Monoclinic Cd3Ga3Sb3SeS2 from first principles

Cd3Ga3Sb3SeS2 was modelled from CdGaSbSe (R3m; itself a constructed crystal) by replacing 66.7% of the Se by S in an ordered pattern.

Method
Our DFT code relaxed the cell in HSE06, with our DFT code's soft PAW datasets, plane waves to 420 eV, Gaussian smearing of 0.02 eV, and energies, forces and stresses corrected to twice the k-points along each axis by r2SCAN's change. A copy was also relaxed with r2SCAN (our DFT code) and the machine-learned potential MACE-MPA-0.

Computing times, on virtual CPUs of a shared AMD EPYC server
Method | k-points | One run
HSE06 (our DFT code) | 2×2×2 | 95 s on 1 CPU
r2SCAN (our DFT code) | 4×4×4 | 2.9 min on 1 CPU
mBEEF (VASP) | 4×4×4 | not given
SCAN (VASP) | 4×4×4 | not given
MACE-MPA-0 | n/a | under 1 s on 1 CPU
One run is the wall time to compute the 12-atom cell from scratch, at fixed geometry with those k-points, plus any analysis of its bands, orbitals and charges, which differs between methods. Semilocal runs correct the energies, forces and stresses of HSE06 (our DFT code) for a coarse k-mesh, and a single run's time leaves them out.

Spin-orbit coupling is left out of the properties listed below, though the crystal holds Sb. The formation energy's elemental references include the S8 molecule. The HSE06 k-mesh is coarse, which can put its gap about 0.05 eV off.

Structure
data_Cd3Ga3Sb3SeS2
_symmetry_space_group_name_H-M 'Cm'
_symmetry_Int_Tables_number 8
_cell_length_a 7.43
_cell_length_b 12.87
_cell_length_c 7.409
_cell_angle_alpha 90
_cell_angle_beta 109.52
_cell_angle_gamma 90
loop_
_atom_site_label
_atom_site_fract_x
_atom_site_fract_y
_atom_site_fract_z
Ga1 0.1592 0.3335 0.4775
Ga2 0.1625 0 0.488
S1 0.0469 0.3339 0.1414
Se1 0.0459 0 0.1364
Cd1 0.1739 0.1725 0.0079
Cd2 0.6602 0 0.0075
Sb1 0.0353 0.168 0.6073
Sb2 0.5367 0 0.6074

Stability
At 0 K, HSE06 finds no imaginary vibration at the zone centre.

Properties
Method | Band gap (eV) | Formation energy (eV/atom) | Volume per atom (Å³) | Bulk modulus (GPa)
HSE06 | 0.90 | −0.505 | 27.82 | n/a
r2SCAN | 0.56 | −0.506 | 27.69 | n/a
MACE-MPA-0 | n/a | −0.388 | 28.63 | 46

In HSE06 the gap is direct in this ordered cell. PBEsol in our DFT code disagrees on the band gap, giving 0.09 eV. SCAN in the program VASP disagrees on the band gap, giving 0.31 eV.